Relaxed crystal structures

VHSe2 (R3m), relaxed in r2SCAN+rVV10:
{"group": "R3m", "cell": {"a": 3.245, "c": 19.875}, "sites": [["V", "3a", 0, 0, 0], ["H", "3a", 0, 0, 0.3331], ["Se", "3a", 0, 0, 0.5822], ["Se", "3a", 0, 0, 0.751]]}

VHSe2 (P63/mmc), relaxed in r2SCAN+rVV10:
{"group": "P6_3/mmc", "cell": {"a": 3.244, "c": 13.217}, "sites": [["V", "2c", "1/3", "2/3", 0.25], ["H", "2b", 0, 0, 0.25], ["Se", "4f", "1/3", "2/3", 0.623]]}

Sr4UN4 (C2/m), relaxed in r2SCAN+rVV10:
{"group": "C2/m", "cell": {"a": 12.132, "b": 3.632, "c": 9.874, "beta": 110.9}, "sites": [["Sr", "4i", 0.2226, 0, 0.8333], ["Sr", "4i", 0.4225, 0, 0.6642], ["U", "2a", 0, 0, 0], ["N", "4i", 0.1324, 0, 0.1948], ["N", "4i", 0.4114, 0, 0.0777]]}

Sr4UN4 (C2/m), relaxed in r2SCAN+rVV10:
{"group": "C2/m", "cell": {"a": 30.855, "b": 3.69, "c": 12.749, "beta": 91.72}, "sites": [["Sr", "2b", 0, 0.5, 0], ["Sr", "2d", 0, 0.5, 0.5], ["Sr", "4i", 0.002, 0, 0.7596], ["Sr", "4i", 0.1846, 0, 0.4301], ["Sr", "4i", 0.187, 0, 0.9376], ["Sr", "4i", 0.3097, 0, 0.3218], ["Sr", "4i", 0.3105, 0, 0.8176], ["Sr", "4i", 0.4042, 0, 0.1552], ["Sr", "4i", 0.4062, 0, 0.658], ["U", "4i", 0.095, 0, 0.0939], ["U", "4i", 0.0952, 0, 0.5945], ["N", "4i", 0.0574, 0, 0.9502], ["N", "4i", 0.0584, 0, 0.461], ["N", "4i", 0.1373, 0, 0.7254], ["N", "4i", 0.1393, 0, 0.238], ["N", "4i", 0.36, 0, 0.9763], ["N", "4i", 0.3621, 0, 0.4748], ["N", "4i", 0.4444, 0, 0.3397], ["N", "4i", 0.4462, 0, 0.8376]]}
